Relaxed structures: Mg2ZnWO6

In Mg2ZnWO6, one Mg atom in 8 (site 2 of 2) was replaced by Ca, Ga or Au. All runs used one cell of 40 atoms, in which the atoms and the lattice relaxed.

Mg2ZnWO6 (R3), relaxed in N12 (VASP):
{"group": "R3", "cell": {"a": 5.135, "c": 13.756}, "sites": [["Mg", "3a", 0, 0, 0.2932], ["Mg", "3a", 0, 0, 0.9976], ["O", "9b", 0.0181, 0.2983, 0.8897], ["O", "9b", 0.0352, 0.6899, 0.3904], ["W", "3a", 0, 0, 0.7902], ["Zn", "3a", 0, 0, 0.5403]]}

Mg2ZnWO6 (R3), relaxed in r2SCAN+rVV10 (our DFT code):
{"group": "R3", "cell": {"a": 5.147, "c": 13.776}, "sites": [["Mg", "3a", 0, 0, 0.2938], ["Mg", "3a", 0, 0, 0.9985], ["O", "9b", 0.0167, 0.2983, 0.8894], ["O", "9b", 0.0354, 0.6924, 0.3912], ["W", "3a", 0, 0, 0.7906], ["Zn", "3a", 0, 0, 0.5369]]}

Ca substituting for Mg (site 2 of 2) in Mg2ZnWO6 (R3), 1 in 8, relaxed in r2SCAN (our DFT code):
{"group": "R3", "cell": {"a": 10.429, "c": 13.959}, "sites": [["Ca", "3a", 0, 0, 0.7052], ["Mg", "3a", 0, 0, 0.0022], ["Mg", "9b", 0.0075, 0.5028, 0.0028], ["Mg", "9b", 0.1669, 0.3343, 0.0421], ["O", "9b", 0.004, 0.3588, 0.1075], ["O", "9b", 0.01, 0.1785, 0.6024], ["O", "9b", 0.0111, 0.8622, 0.1112], ["O", "9b", 0.0181, 0.8281, 0.4446], ["O", "9b", 0.0188, 0.6785, 0.6131], ["O", "9b", 0.1571, 0.4833, 0.6078], ["O", "9b", 0.1598, 0.6901, 0.4476], ["O", "9b", 0.1617, 0.0172, 0.2748], ["W", "3a", 0, 0, 0.2093], ["W", "9b", 0.1655, 0.831, 0.5436], ["Zn", "3a", 0, 0, 0.4608], ["Zn", "9b", 0.1675, 0.3405, 0.7945]]}

Ca substituting for Mg (site 2 of 2) in Mg2ZnWO6 (R3), 1 in 8, relaxed in PBEsol (our DFT code):
{"group": "R3", "cell": {"a": 10.435, "c": 13.937}, "sites": [["Ca", "3a", 0, 0, 0.7052], ["Mg", "3a", 0, 0, 0.0021], ["Mg", "9b", 0.0074, 0.5029, 0.0025], ["Mg", "9b", 0.1669, 0.3343, 0.0418], ["O", "9b", 0.0038, 0.3587, 0.1079], ["O", "9b", 0.0102, 0.1783, 0.6031], ["O", "9b", 0.0108, 0.862, 0.1115], ["O", "9b", 0.0183, 0.8283, 0.4451], ["O", "9b", 0.0195, 0.6785, 0.6137], ["O", "9b", 0.1566, 0.4829, 0.6086], ["O", "9b", 0.1602, 0.6901, 0.4476], ["O", "9b", 0.1616, 0.0174, 0.2756], ["W", "3a", 0, 0, 0.2098], ["W", "9b", 0.1658, 0.8313, 0.5438], ["Zn", "3a", 0, 0, 0.459], ["Zn", "9b", 0.1677, 0.3402, 0.7912]]}

Ca substituting for Mg (site 2 of 2) in Mg2ZnWO6 (R3), 1 in 8, relaxed in N12 (VASP):
{"group": "R3", "cell": {"a": 10.38, "c": 13.89}, "sites": [["Ca", "3a", 0, 0, 0.7044], ["Mg", "3a", 0, 0, 0.003], ["Mg", "9b", 0.0074, 0.5028, 0.0034], ["Mg", "9b", 0.1671, 0.3347, 0.0428], ["O", "9b", 0.005, 0.3596, 0.1072], ["O", "9b", 0.0099, 0.1796, 0.6032], ["O", "9b", 0.0123, 0.863, 0.1109], ["O", "9b", 0.0179, 0.8273, 0.4442], ["O", "9b", 0.018, 0.6787, 0.6134], ["O", "9b", 0.1583, 0.4838, 0.6087], ["O", "9b", 0.1607, 0.6904, 0.4474], ["O", "9b", 0.1612, 0.0162, 0.2755], ["W", "3a", 0, 0, 0.2098], ["W", "9b", 0.1656, 0.8307, 0.5439], ["Zn", "3a", 0, 0, 0.4584], ["Zn", "9b", 0.1677, 0.3409, 0.7919]]}

Ca substituting for Mg (site 2 of 2) in Mg2ZnWO6 (R3), 1 in 8, relaxed in r2SCAN+rVV10 (our DFT code):
{"group": "R3", "cell": {"a": 10.399, "c": 13.902}, "sites": [["Ca", "3a", 0, 0, 0.7054], ["Mg", "3a", 0, 0, 0.0017], ["Mg", "9b", 0.0075, 0.5029, 0.0024], ["Mg", "9b", 0.1668, 0.3342, 0.0416], ["O", "9b", 0.0042, 0.3589, 0.1074], ["O", "9b", 0.0094, 0.1775, 0.6022], ["O", "9b", 0.0114, 0.8622, 0.1111], ["O", "9b", 0.0177, 0.8278, 0.4446], ["O", "9b", 0.0187, 0.6775, 0.6131], ["O", "9b", 0.1563, 0.4836, 0.6076], ["O", "9b", 0.1597, 0.69, 0.4475], ["O", "9b", 0.1626, 0.0178, 0.2747], ["W", "3a", 0, 0, 0.2091], ["W", "9b", 0.1654, 0.8311, 0.5435], ["Zn", "3a", 0, 0, 0.462], ["Zn", "9b", 0.1673, 0.3405, 0.7962]]}

Ga substituting for Mg (site 2 of 2) in Mg2ZnWO6 (R3), 1 in 8, spin-polarized, relaxed in r2SCAN (our DFT code):
{"group": "R3", "cell": {"a": 10.294, "c": 13.804}, "sites": [["Ga", "3a", 0, 0, 0.7092], ["Mg", "3a", 0, 0, 0.9998], ["Mg", "9b", 0.0003, 0.5018, 0.0007], ["Mg", "9b", 0.0024, 0.501, 0.7051], ["O", "9b", 0.0063, 0.8579, 0.1108], ["O", "9b", 0.0098, 0.3604, 0.1113], ["O", "9b", 0.0165, 0.1669, 0.6122], ["O", "9b", 0.0178, 0.8239, 0.4433], ["O", "9b", 0.0187, 0.6699, 0.6068], ["O", "9b", 0.1535, 0.4832, 0.608], ["O", "9b", 0.1614, 0.0122, 0.2753], ["O", "9b", 0.1768, 0.1536, 0.7734], ["W", "3a", 0, 0, 0.208], ["W", "9b", 0.0036, 0.5001, 0.2091], ["Zn", "3a", 0, 0, 0.4592], ["Zn", "9b", 0.0015, 0.5005, 0.4699]]}

Ga substituting for Mg (site 2 of 2) in Mg2ZnWO6 (R3), 1 in 8, spin-polarized, relaxed in N12 (VASP):
{"group": "R3", "cell": {"a": 10.246, "c": 13.738}, "sites": [["Ga", "3a", 0, 0, 0.71], ["Mg", "3a", 0, 0, 0.0009], ["Mg", "9b", 0.0008, 0.5019, 0.0011], ["Mg", "9b", 0.0019, 0.5009, 0.7053], ["O", "9b", 0.0082, 0.8591, 0.1104], ["O", "9b", 0.0103, 0.3605, 0.1108], ["O", "9b", 0.0156, 0.1679, 0.6121], ["O", "9b", 0.0178, 0.8231, 0.4431], ["O", "9b", 0.0181, 0.6704, 0.6077], ["O", "9b", 0.1549, 0.4837, 0.6085], ["O", "9b", 0.1616, 0.012, 0.2759], ["O", "9b", 0.1777, 0.1541, 0.7734], ["W", "3a", 0, 0, 0.2086], ["W", "9b", 0.003, 0.4997, 0.2094], ["Zn", "3a", 0, 0, 0.4581], ["Zn", "9b", 0.0002, 0.5, 0.4676]]}

Ga substituting for Mg (site 2 of 2) in Mg2ZnWO6 (R3), 1 in 8, spin-polarized, relaxed in r2SCAN+rVV10 (our DFT code):
{"group": "R3", "cell": {"a": 10.268, "c": 13.75}, "sites": [["Ga", "3a", 0, 0, 0.7089], ["Mg", "3a", 0, 0, 0.9993], ["Mg", "9b", 0.0005, 0.5018, 0.0002], ["Mg", "9b", 0.0024, 0.501, 0.705], ["O", "9b", 0.0063, 0.8577, 0.1106], ["O", "9b", 0.01, 0.3604, 0.1112], ["O", "9b", 0.0162, 0.1662, 0.612], ["O", "9b", 0.0175, 0.8237, 0.4432], ["O", "9b", 0.0184, 0.6693, 0.6067], ["O", "9b", 0.1531, 0.4837, 0.6077], ["O", "9b", 0.1623, 0.0127, 0.2751], ["O", "9b", 0.1769, 0.1536, 0.7735], ["W", "3a", 0, 0, 0.2078], ["W", "9b", 0.0035, 0.5001, 0.2089], ["Zn", "3a", 0, 0, 0.4607], ["Zn", "9b", 0.0016, 0.5005, 0.4715]]}

Au substituting for Mg (site 2 of 2) in Mg2ZnWO6 (R3), 1 in 8, spin-polarized, relaxed in r2SCAN (our DFT code):
{"group": "R3", "cell": {"a": 10.413, "c": 13.955}, "sites": [["Au", "3a", 0, 0, 0.7038], ["Mg", "3a", 0, 0, 0.0019], ["Mg", "9b", 0.0047, 0.5023, 0.0029], ["Mg", "9b", 0.1669, 0.8326, 0.0411], ["O", "9b", 0.0055, 0.3599, 0.1078], ["O", "9b", 0.0104, 0.1793, 0.6035], ["O", "9b", 0.0109, 0.8619, 0.1112], ["O", "9b", 0.0182, 0.8273, 0.4449], ["O", "9b", 0.0193, 0.6784, 0.6132], ["O", "9b", 0.1567, 0.4841, 0.6076], ["O", "9b", 0.16, 0.6881, 0.4476], ["O", "9b", 0.1613, 0.0157, 0.2749], ["W", "3a", 0, 0, 0.2096], ["W", "9b", 0.1665, 0.8313, 0.5433], ["Zn", "3a", 0, 0, 0.4625], ["Zn", "9b", 0.1664, 0.3411, 0.794]]}

Au substituting for Mg (site 2 of 2) in Mg2ZnWO6 (R3), 1 in 8, spin-polarized, relaxed in PBEsol (our DFT code):
{"group": "R3", "cell": {"a": 10.415, "c": 13.939}, "sites": [["Au", "3a", 0, 0, 0.703], ["Mg", "3a", 0, 0, 0.0016], ["Mg", "9b", 0.0042, 0.5021, 0.0028], ["Mg", "9b", 0.1668, 0.8326, 0.0406], ["O", "9b", 0.0057, 0.36, 0.1083], ["O", "9b", 0.0104, 0.8616, 0.1114], ["O", "9b", 0.0111, 0.179, 0.6045], ["O", "9b", 0.0184, 0.8272, 0.4454], ["O", "9b", 0.0196, 0.6783, 0.6139], ["O", "9b", 0.156, 0.4836, 0.6086], ["O", "9b", 0.161, 0.6879, 0.448], ["O", "9b", 0.1611, 0.0156, 0.2757], ["W", "3a", 0, 0, 0.21], ["W", "9b", 0.1668, 0.8313, 0.5435], ["Zn", "3a", 0, 0, 0.4599], ["Zn", "9b", 0.1664, 0.3408, 0.7904]]}

Au substituting for Mg (site 2 of 2) in Mg2ZnWO6 (R3), 1 in 8, spin-polarized, relaxed in N12 (VASP):
{"group": "R3", "cell": {"a": 10.367, "c": 13.892}, "sites": [["Au", "3a", 0, 0, 0.7025], ["Mg", "3a", 0, 0, 0.0027], ["Mg", "9b", 0.0047, 0.5022, 0.0035], ["Mg", "9b", 0.1671, 0.8325, 0.0419], ["O", "9b", 0.006, 0.3603, 0.1075], ["O", "9b", 0.0099, 0.1806, 0.6039], ["O", "9b", 0.0124, 0.8629, 0.111], ["O", "9b", 0.0181, 0.8266, 0.4446], ["O", "9b", 0.0188, 0.6789, 0.6137], ["O", "9b", 0.1579, 0.4847, 0.6087], ["O", "9b", 0.1607, 0.6885, 0.4474], ["O", "9b", 0.1609, 0.0151, 0.2758], ["W", "3a", 0, 0, 0.2102], ["W", "9b", 0.167, 0.8311, 0.5436], ["Zn", "3a", 0, 0, 0.4599], ["Zn", "9b", 0.1672, 0.3417, 0.7911]]}

Au substituting for Mg (site 2 of 2) in Mg2ZnWO6 (R3), 1 in 8, spin-polarized, relaxed in r2SCAN+rVV10 (our DFT code):
{"group": "R3", "cell": {"a": 10.381, "c": 13.899}, "sites": [["Au", "3a", 0, 0, 0.704], ["Mg", "3a", 0, 0, 0.0012], ["Mg", "9b", 0.0047, 0.5023, 0.0027], ["Mg", "9b", 0.1668, 0.8327, 0.0406], ["O", "9b", 0.0058, 0.3601, 0.1076], ["O", "9b", 0.0098, 0.1784, 0.6033], ["O", "9b", 0.011, 0.8619, 0.111], ["O", "9b", 0.0177, 0.827, 0.445], ["O", "9b", 0.0189, 0.6774, 0.6133], ["O", "9b", 0.1559, 0.4844, 0.6074], ["O", "9b", 0.16, 0.6879, 0.4475], ["O", "9b", 0.1622, 0.0162, 0.2747], ["W", "3a", 0, 0, 0.2094], ["W", "9b", 0.1664, 0.8313, 0.5432], ["Zn", "3a", 0, 0, 0.4636], ["Zn", "9b", 0.1661, 0.3411, 0.7954]]}
